Relaxed structures from a DFT study of Hf on Ge's site at the 30° Shockley partial in Ge (Fd-3m)

They can include metastable forms and reference structures, such as a clean host or a free molecule. Learned potentials proposed many of the starting structures, and made any amorphous part.

The defect in the perfect supercell (Ge575Hf, charge -2), relaxed in r2SCAN:
576
Lattice="20.8635 -19.6703 0 20.8635 19.6703 0 0 0 16.0607" pbc="T T T"
Ge 20.862 -17.212 0.001
Ge 23.179 -16.391 0.002
Ge 16.225 -13.934 0
Ge 23.182 -13.932 0
Ge 18.543 -13.112 0
Ge 25.499 -13.111 -0.001
Ge 11.588 -10.654 0.001
Ge 18.544 -10.654 0
Ge 25.496 -10.651 0.001
Ge 13.906 -9.834 0.001
Ge 20.862 -9.834 -0.001
Ge 27.809 -9.831 -0.001
Ge 13.908 -7.376 0.001
Ge 20.863 -7.375 -0.001
Ge 9.271 -6.556 0.004
Ge 16.226 -6.556 -0.001
Ge 9.271 -4.098 0.003
Ge 16.228 -4.098 0.001
Ge 4.635 -3.277 0.005
Ge 11.59 -3.278 0.002
Ge 18.547 -3.279 0
Ge 4.636 -0.818 0.003
Ge 11.59 -0.82 0.003
Ge 18.546 -0.821 0.004
Ge 39.405 -0.824 0
Ge 6.954 0.002 0.003
Ge 13.908 0 0.004
Ge 20.864 0.001 0.001
Ge 34.766 0.008 0
Ge 41.722 -0.001 0.003
Ge 6.955 2.46 0.002
Ge 13.908 2.458 0.005
Ge 20.861 2.46 0.006
Ge 34.767 2.462 0.002
Ge 9.272 3.282 0.003
Ge 16.229 3.269 0.016
Ge 23.18 3.28 0.002
Ge 37.087 3.279 -0.001
Ge 9.276 5.741 0
Ge 16.227 5.724 0.023
Ge 23.176 5.739 0.006
Ge 30.132 5.739 0.001
Ge 11.591 6.573 0.003
Ge 18.54 6.562 0.013
Ge 25.495 6.558 0.003
Ge 32.451 6.558 0
Ge 18.533 9.024 0.015
Ge 25.495 9.016 0.007
Ge 20.856 9.838 0.013
Ge 27.814 9.836 0.004
Ge 13.922 9.881 0.05
Ge 20.875 12.297 0.024
Ge 27.817 12.295 0.006
Ge 23.189 13.115 0.018
Ge 23.181 15.574 0.006
Ge 18.529 16.386 0.003
Ge 16.188 13.085 0.051
Ge 31.326 -7.364 1.943
Ge 33.667 -6.595 1.856
Ge 33.611 -4.131 1.944
Ge 19.7 -16.392 2.008
Ge 19.703 -13.933 2.007
Ge 26.662 -13.93 2.006
Ge 15.064 -13.113 2.007
Ge 22.02 -13.112 2.007
Ge 15.066 -10.655 2.008
Ge 22.02 -10.653 2.007
Ge 28.987 -10.647 2
Ge 10.428 -9.834 2.01
Ge 17.383 -9.834 2.007
Ge 24.337 -9.833 2.005
Ge 10.431 -7.376 2.011
Ge 17.384 -7.376 2.007
Ge 24.363 -7.374 1.99
Ge 12.748 -6.556 2.009
Ge 19.701 -6.556 2.005
Ge 26.694 -6.563 1.965
Ge 5.795 -4.097 2.012
Ge 12.75 -4.098 2.01
Ge 19.707 -4.098 2.007
Ge 26.679 -4.104 1.988
Ge 8.113 -3.277 2.011
Ge 15.068 -3.278 2.009
Ge 22.026 -3.278 2.003
Ge 29.005 -3.297 1.965
Ge 35.925 -3.293 1.989
Ge 1.157 -0.82 2.01
Ge 8.114 -0.818 2.01
Ge 15.068 -0.82 2.011
Ge 22.024 -0.819 2.007
Ge 28.989 -0.837 1.988
Ge 35.927 -0.831 2
Ge 3.475 0.001 2.01
Ge 10.431 0.002 2.011
Ge 17.388 -0.003 2.015
Ge 24.342 0 2.002
Ge 31.312 -0.03 1.966
Ge 38.243 -0.004 2.006
Ge 31.298 2.437 1.99
Ge 3.477 2.46 2.009
Ge 10.432 2.461 2.01
Ge 17.387 2.454 2.022
Ge 24.339 2.459 2.009
Ge 38.246 2.455 2.006
Ge 5.795 3.282 2.009
Ge 12.749 3.284 2.012
Ge 19.702 3.282 2.015
Ge 26.658 3.277 2.004
Ge 33.608 3.281 2.006
Ge 12.748 5.742 2.01
Ge 19.698 5.742 2.021
Ge 26.654 5.737 2.01
Ge 33.608 5.738 2.009
Ge 8.115 6.564 2.006
Ge 15.068 6.559 2.026
Ge 22.018 6.559 2.017
Ge 28.972 6.56 2.007
Ge 15.058 9.016 2.041
Ge 22.014 9.018 2.021
Ge 28.972 9.018 2.011
Ge 10.443 9.846 1.989
Ge 17.376 9.842 2.031
Ge 24.335 9.836 2.016
Ge 17.382 12.303 2.042
Ge 24.344 12.296 2.024
Ge 19.701 13.113 2.027
Ge 26.661 13.115 2.017
Ge 19.698 15.572 2.01
Ge 22.017 16.392 2.013
Ge 20.861 -17.212 4.016
Ge 23.179 -16.391 4.016
Ge 16.224 -13.935 4.014
Ge 23.182 -13.932 4.015
Ge 18.541 -13.113 4.014
Ge 25.499 -13.111 4.014
Ge 11.587 -10.654 4.017
Ge 18.543 -10.654 4.015
Ge 25.503 -10.651 4.01
Ge 13.906 -9.834 4.015
Ge 20.86 -9.834 4.014
Ge 27.822 -9.832 4.006
Ge 13.908 -7.376 4.016
Ge 20.869 -7.376 4.007
Ge 27.829 -7.373 3.989
Ge 9.273 -6.556 4.02
Ge 16.225 -6.556 4.015
Ge 23.189 -6.557 3.997
Ge 30.153 -6.564 3.962
Ge 9.273 -4.097 4.018
Ge 16.229 -4.098 4.016
Ge 23.19 -4.099 4.006
Ge 30.145 -4.105 3.987
Ge 37.08 -4.099 4.009
Ge 4.633 -3.277 4.019
Ge 11.591 -3.277 4.018
Ge 18.548 -3.28 4.016
Ge 25.511 -3.283 3.996
Ge 32.467 -3.291 3.963
Ge 4.635 -0.818 4.018
Ge 11.591 -0.818 4.018
Ge 18.547 -0.822 4.02
Ge 25.506 -0.824 4.005
Ge 32.454 -0.831 3.989
Ge 39.403 -0.822 4.015
Ge 6.953 0.002 4.018
Ge 13.909 0.003 4.019
Ge 20.864 0.002 4.016
Ge 27.826 -0.008 3.996
Ge 34.77 -0.005 4.006
Ge 41.721 -0.001 4.017
Ge 6.955 2.461 4.016
Ge 13.908 2.461 4.02
Ge 20.861 2.462 4.022
Ge 27.819 2.452 4.007
Ge 34.769 2.454 4.011
Ge 9.273 3.284 4.017
Ge 16.226 3.282 4.028
Ge 23.18 3.28 4.018
Ge 30.138 3.272 3.998
Ge 37.086 3.277 4.013
Ge 9.274 5.742 4.015
Ge 16.222 5.741 4.035
Ge 23.176 5.74 4.024
Ge 30.134 5.732 4.008
Ge 11.591 6.566 4.018
Ge 18.539 6.565 4.031
Ge 25.495 6.557 4.02
Ge 32.45 6.559 4.015
Ge 11.589 9.026 4.009
Ge 18.532 9.024 4.039
Ge 25.494 9.016 4.023
Ge 13.908 9.846 4.042
Ge 20.853 9.838 4.031
Ge 27.813 9.837 4.02
Ge 13.893 12.305 3.951
Ge 20.858 12.297 4.035
Ge 27.819 12.295 4.023
Ge 16.216 13.111 4.042
Ge 23.177 13.114 4.029
Ge 23.178 15.573 4.021
Ge 18.536 16.389 4.018
Ge 19.7 -16.392 6.023
Ge 19.702 -13.933 6.022
Ge 26.659 -13.93 6.022
Ge 15.065 -13.113 6.022
Ge 22.02 -13.112 6.021
Ge 15.066 -10.655 6.022
Ge 22.023 -10.654 6.02
Ge 28.976 -10.649 6.019
Ge 10.429 -9.834 6.025
Ge 17.384 -9.834 6.022
Ge 24.341 -9.834 6.018
Ge 31.293 -9.827 6.017
Ge 10.432 -7.376 6.026
Ge 17.388 -7.376 6.02
Ge 24.339 -7.375 6.008
Ge 31.293 -7.367 5.984
Ge 12.75 -6.556 6.025
Ge 19.708 -6.558 6.017
Ge 26.656 -6.558 5.996
Ge 33.612 -6.556 5.987
Ge 5.795 -4.097 6.026
Ge 12.751 -4.098 6.024
Ge 19.71 -4.1 6.021
Ge 26.664 -4.099 6.007
Ge 33.603 -4.099 5.984
Ge 8.113 -3.277 6.025
Ge 15.069 -3.278 6.024
Ge 22.029 -3.28 6.016
Ge 28.985 -3.284 5.999
Ge 35.923 -3.279 6.017
Ge 1.155 -0.82 6.025
Ge 8.114 -0.818 6.025
Ge 15.069 -0.82 6.025
Ge 22.026 -0.82 6.02
Ge 28.979 -0.824 6.008
Ge 35.925 -0.821 6.019
Ge 3.473 0.001 6.025
Ge 10.431 0.003 6.025
Ge 17.387 0.001 6.027
Ge 24.346 -0.003 6.016
Ge 31.295 0.004 5.996
Ge 38.244 -0.002 6.023
Ge 3.476 2.46 6.024
Ge 10.432 2.462 6.026
Ge 17.384 2.46 6.034
Ge 24.341 2.456 6.022
Ge 31.292 2.46 6.009
Ge 38.246 2.457 6.022
Ge 5.793 3.281 6.024
Ge 12.749 3.285 6.027
Ge 19.701 3.284 6.031
Ge 26.661 3.275 6.018
Ge 33.611 3.277 6.018
Ge 12.747 5.744 6.029
Ge 19.694 5.745 6.04
Ge 26.657 5.734 6.024
Ge 33.611 5.736 6.021
Ge 8.114 6.562 6.023
Ge 15.063 6.572 6.042
Ge 22.014 6.562 6.033
Ge 28.975 6.554 6.019
Ge 22.011 9.022 6.04
Ge 28.974 9.014 6.024
Ge 24.332 9.837 6.032
Ge 24.337 12.296 6.035
Ge 19.688 13.114 6.043
Ge 26.656 13.115 6.03
Ge 19.696 15.573 6.029
Ge 22.015 16.391 6.028
Ge 15.047 9.034 6.063
Ge 17.372 9.845 6.051
Ge 17.361 12.307 6.064
Ge 20.859 -19.668 8.033
Ge 20.861 -17.21 8.031
Ge 23.178 -16.39 8.031
Ge 16.225 -13.932 8.029
Ge 23.18 -13.932 8.029
Ge 18.543 -13.112 8.03
Ge 25.497 -13.112 8.029
Ge 11.589 -10.655 8.031
Ge 18.545 -10.654 8.029
Ge 25.5 -10.653 8.027
Ge 13.907 -9.834 8.031
Ge 20.863 -9.835 8.028
Ge 27.817 -9.833 8.028
Ge 13.911 -7.376 8.031
Ge 20.865 -7.376 8.025
Ge 27.804 -7.373 8.007
Ge 9.271 -6.556 8.033
Ge 16.229 -6.556 8.029
Ge 23.182 -6.557 8.02
Ge 30.118 -6.557 7.988
Ge 9.272 -4.098 8.033
Ge 16.23 -4.098 8.03
Ge 23.187 -4.098 8.024
Ge 30.134 -4.096 8.013
Ge 37.085 -4.097 8.025
Ge 4.633 -3.278 8.033
Ge 11.59 -3.278 8.032
Ge 18.549 -3.279 8.029
Ge 25.507 -3.281 8.02
Ge 32.449 -3.261 7.988
Ge 4.634 -0.819 8.032
Ge 11.591 -0.819 8.032
Ge 18.548 -0.821 8.032
Ge 25.504 -0.822 8.024
Ge 32.446 -0.807 8.007
Ge 39.404 -0.818 8.033
Ge 6.952 0.001 8.032
Ge 13.909 0.001 8.032
Ge 20.866 0 8.03
Ge 27.823 -0.005 8.021
Ge 34.77 0.001 8.028
Ge 6.953 2.46 8.032
Ge 13.907 2.459 8.034
Ge 20.863 2.459 8.035
Ge 27.819 2.455 8.025
Ge 34.77 2.459 8.028
Ge 9.27 3.281 8.033
Ge 16.223 3.287 8.04
Ge 23.181 3.278 8.031
Ge 30.135 3.279 8.021
Ge 37.087 3.28 8.029
Ge 9.271 5.74 8.033
Ge 23.177 5.738 8.037
Ge 30.133 5.737 8.027
Ge 11.588 6.561 8.038
Ge 18.532 6.569 8.048
Ge 25.497 6.556 8.032
Ge 32.452 6.557 8.029
Ge 11.588 9.02 8.026
Ge 25.496 9.015 8.036
Ge 20.846 9.843 8.048
Ge 27.815 9.834 8.032
Ge 27.818 12.293 8.034
Ge 23.169 13.114 8.041
Ge 23.179 15.574 8.035
Ge 18.54 16.394 8.039
Ge 16.212 5.749 8.055
Ge 18.521 9.031 8.07
Ge 13.895 9.862 8.082
Ge 13.833 12.347 8.092
Ge 20.845 12.303 8.056
Ge 16.196 13.117 8.082
Ge 19.701 -16.389 10.039
Ge 19.703 -13.931 10.037
Ge 26.658 -13.93 10.038
Ge 15.066 -13.112 10.038
Ge 22.021 -13.112 10.038
Ge 15.067 -10.654 10.038
Ge 22.022 -10.653 10.036
Ge 28.977 -10.648 10.041
Ge 10.429 -9.835 10.039
Ge 17.385 -9.834 10.037
Ge 24.339 -9.834 10.035
Ge 10.431 -7.376 10.04
Ge 17.388 -7.376 10.037
Ge 24.341 -7.375 10.028
Ge 31.201 -7.369 10.028
Ge 12.749 -6.556 10.039
Ge 19.706 -6.557 10.035
Ge 26.658 -6.558 10.026
Ge 5.793 -4.099 10.041
Ge 12.75 -4.098 10.039
Ge 19.708 -4.098 10.037
Ge 26.667 -4.1 10.028
Ge 33.575 -4.012 10.029
Ge 8.111 -3.279 10.04
Ge 15.069 -3.278 10.038
Ge 22.027 -3.279 10.034
Ge 28.989 -3.286 10.035
Ge 35.929 -3.281 10.037
Ge 1.16 -0.813 10.041
Ge 8.11 -0.822 10.04
Ge 15.069 -0.82 10.04
Ge 22.026 -0.82 10.037
Ge 28.981 -0.826 10.028
Ge 35.925 -0.821 10.041
Ge 3.476 0.004 10.04
Ge 10.428 -0.002 10.04
Ge 17.387 0 10.039
Ge 24.345 -0.002 10.034
Ge 31.296 0.003 10.027
Ge 38.244 0.003 10.04
Ge 3.477 2.462 10.039
Ge 10.426 2.454 10.041
Ge 17.384 2.458 10.044
Ge 24.341 2.457 10.038
Ge 31.293 2.459 10.029
Ge 38.247 2.46 10.038
Ge 5.793 3.281 10.039
Ge 12.743 3.273 10.041
Ge 19.702 3.282 10.043
Ge 26.66 3.276 10.035
Ge 33.611 3.28 10.036
Ge 12.747 5.727 10.043
Ge 19.697 5.741 10.049
Ge 26.656 5.735 10.039
Ge 33.611 5.737 10.037
Ge 8.11 6.561 10.04
Ge 22.016 6.56 10.045
Ge 28.974 6.556 10.037
Ge 22.014 9.02 10.049
Ge 28.974 9.015 10.04
Ge 10.434 9.838 10.037
Ge 24.334 9.836 10.044
Ge 24.338 12.295 10.045
Ge 26.656 13.113 10.041
Ge 19.711 15.578 10.044
Ge 22.023 16.399 10.041
Ge 15.052 6.574 10.065
Ge 17.345 9.863 10.079
Ge 19.678 13.121 10.066
Ge 33.461 -6.449 10.159
Ge 14.995 9.057 10.16
Ge 17.317 12.347 10.163
Ge 14.6 11.807 10.844
Ge 20.869 -19.655 12.049
Ge 20.868 -17.2 12.047
Ge 23.183 -16.384 12.047
Ge 16.226 -13.932 12.046
Ge 23.184 -13.928 12.046
Ge 18.544 -13.111 12.046
Ge 25.499 -13.109 12.046
Ge 11.588 -10.655 12.046
Ge 18.545 -10.653 12.045
Ge 25.502 -10.651 12.042
Ge 13.907 -9.834 12.046
Ge 20.863 -9.834 12.044
Ge 13.909 -7.376 12.046
Ge 20.867 -7.375 12.043
Ge 27.806 -7.369 12.042
Ge 9.27 -6.556 12.048
Ge 16.227 -6.556 12.045
Ge 23.185 -6.557 12.04
Ge 9.271 -4.098 12.048
Ge 16.229 -4.098 12.046
Ge 23.188 -4.098 12.041
Ge 30.161 -4.115 12.031
Ge 4.632 -3.281 12.049
Ge 11.59 -3.278 12.047
Ge 18.548 -3.278 12.045
Ge 25.508 -3.282 12.039
Ge 4.631 -0.823 12.048
Ge 11.59 -0.82 12.047
Ge 18.546 -0.82 12.047
Ge 25.505 -0.822 12.04
Ge 32.444 -0.809 12.043
Ge 39.419 -0.799 12.049
Ge 6.948 -0.006 12.048
Ge 13.908 0 12.048
Ge 20.865 0.001 12.045
Ge 27.824 -0.004 12.039
Ge 6.945 2.45 12.047
Ge 13.907 2.458 12.049
Ge 20.861 2.46 12.05
Ge 27.819 2.455 12.042
Ge 34.771 2.458 12.043
Ge 9.26 3.267 12.049
Ge 23.18 3.28 12.047
Ge 30.137 3.277 12.041
Ge 37.088 3.281 12.046
Ge 9.257 5.72 12.048
Ge 30.133 5.735 12.044
Ge 11.573 6.527 12.046
Ge 25.496 6.557 12.048
Ge 32.451 6.558 12.045
Ge 27.814 9.835 12.048
Ge 27.816 12.294 12.05
Ge 23.178 15.572 12.05
Ge 18.567 16.419 12.047
Ge 27.815 -9.829 12.051
Ge 30.126 -6.584 12.086
Ge 37.104 -4.004 12.081
Ge 32.477 -3.258 12.086
Ge 34.767 0.003 12.051
Ge 16.228 3.274 12.055
Ge 16.22 5.727 12.054
Ge 23.177 5.739 12.051
Ge 18.536 6.559 12.058
Ge 11.508 8.971 12.081
Ge 18.539 9.018 12.053
Ge 25.495 9.016 12.051
Ge 20.856 9.841 12.059
Ge 20.868 12.301 12.054
Ge 23.183 13.113 12.056
Ge 13.771 9.862 12.277
Ge 16.152 13.235 12.284
Hf 34.19 -6.964 13.059
Ge 31.586 -7.335 13.946
Ge 33.672 -4.385 13.945
Ge 26.656 -6.56 14.05
Ge 26.673 -4.1 14.044
Ge 22.026 -3.279 14.049
Ge 28.998 -3.292 14.038
Ge 28.984 -0.831 14.044
Ge 24.344 -0.001 14.049
Ge 19.704 -16.385 14.055
Ge 19.706 -13.929 14.054
Ge 26.657 -13.936 14.053
Ge 15.065 -13.112 14.053
Ge 22.023 -13.109 14.054
Ge 15.066 -10.654 14.054
Ge 22.024 -10.652 14.052
Ge 28.964 -10.659 14.064
Ge 10.428 -9.834 14.055
Ge 17.384 -9.834 14.053
Ge 24.341 -9.833 14.051
Ge 31.252 -9.79 14.06
Ge 10.43 -7.376 14.056
Ge 17.387 -7.375 14.052
Ge 24.341 -7.374 14.052
Ge 12.748 -6.556 14.054
Ge 19.705 -6.556 14.051
Ge 5.794 -4.098 14.057
Ge 12.75 -4.098 14.055
Ge 19.707 -4.098 14.052
Ge 8.111 -3.278 14.056
Ge 15.068 -3.278 14.054
Ge 35.875 -3.251 14.06
Ge 1.158 -0.818 14.056
Ge 8.112 -0.82 14.056
Ge 15.068 -0.82 14.056
Ge 22.024 -0.819 14.052
Ge 35.931 -0.804 14.065
Ge 3.474 0 14.056
Ge 10.43 0 14.056
Ge 17.387 -0.002 14.057
Ge 31.297 0.006 14.05
Ge 38.249 0.008 14.055
Ge 3.475 2.458 14.055
Ge 10.43 2.457 14.056
Ge 17.385 2.455 14.063
Ge 24.34 2.458 14.054
Ge 31.292 2.46 14.053
Ge 38.252 2.463 14.053
Ge 5.79 3.276 14.056
Ge 12.748 3.278 14.058
Ge 19.702 3.28 14.06
Ge 26.659 3.277 14.051
Ge 33.611 3.279 14.051
Ge 12.745 5.734 14.061
Ge 19.698 5.739 14.064
Ge 26.655 5.736 14.055
Ge 33.611 5.737 14.053
Ge 15.074 6.53 14.072
Ge 8.107 6.555 14.055
Ge 22.016 6.56 14.06
Ge 28.974 6.557 14.053
Ge 15.071 8.975 14.146
Ge 22.016 9.019 14.064
Ge 28.973 9.016 14.056
Ge 17.379 9.839 14.061
Ge 24.336 9.836 14.061
Ge 17.425 12.303 14.148
Ge 24.341 12.295 14.064
Ge 19.731 13.116 14.073
Ge 26.658 13.114 14.059
Ge 19.704 15.576 14.061
Ge 22.02 16.393 14.059
Ge 13.851 12.335 15.761
Ge 30.242 -6.594 15.928
Ge 32.526 -3.365 15.928
Ge 27.887 -7.373 16.019
Ge 30.185 -4.132 16.023
Ge 37.079 -4.115 16.039
Ge 25.509 -3.281 16.049
Ge 32.474 -0.885 16.019
Ge 27.823 -0.006 16.049
Ge 11.603 9.031 16.039
Ge 23.18 -6.556 16.056
Ge 23.188 -4.097 16.056
Ge 25.503 -0.822 16.056
Ge 27.818 2.454 16.057
Ge 30.134 3.281 16.057
